Relaxed surfaces of Ga5N4 (P3m1)

Miller indices refer to the conventional cell with roughly a = 3.2 Å, c = 12.9 Å. A slab's termination, or an adsorbate's site, needn't be the most stable one. Unless it was free, the lattice is the bulk crystal's, which may come from another functional.

A (0001) slab (5 Ga and 4 N atoms), relaxed in r2SCAN with the first 3 atoms held:
9
Lattice="3.1693 0 0 -1.5846 2.7447 0 0 0 24.3421" pbc="T T F"
N 0 1.83 11.509
Ga 0 0 12.155
N 0 0 14.107
Ga 0 0 6.914
N 0 0 8.923
Ga 0 1.83 9.544
Ga 0 1.83 14.739
N 0 1.83 16.726
Ga 0 0 17.385

A (0001) slab (15 Ga and 12 N atoms), relaxed in r2SCAN with the first 9 atoms held:
27
Lattice="5.4894 0 0 2.7447 4.7539 0 0 0 24.3421" pbc="T T F"
N 1.83 0 11.509
N 4.574 1.585 11.509
N 1.83 3.169 11.509
Ga 0 0 12.155
Ga 2.745 1.585 12.155
Ga 5.489 3.169 12.155
N 0 0 14.107
N 2.745 1.585 14.107
N 5.489 3.169 14.107
Ga 0 0 6.903
Ga 2.745 1.585 6.903
Ga 5.489 3.169 6.904
N 0 0 8.928
N 2.745 1.585 8.928
N 5.489 3.169 8.928
Ga 1.83 0 9.533
Ga 4.574 1.585 9.533
Ga 1.83 3.169 9.533
Ga 4.586 1.604 14.729
Ga 7.297 3.169 14.729
Ga 4.586 4.734 14.729
N 4.582 1.598 16.73
N 7.303 3.169 16.73
N 4.582 4.74 16.73
Ga 0 0 17.051
Ga 2.745 1.585 17.051
Ga 5.489 3.169 17.889
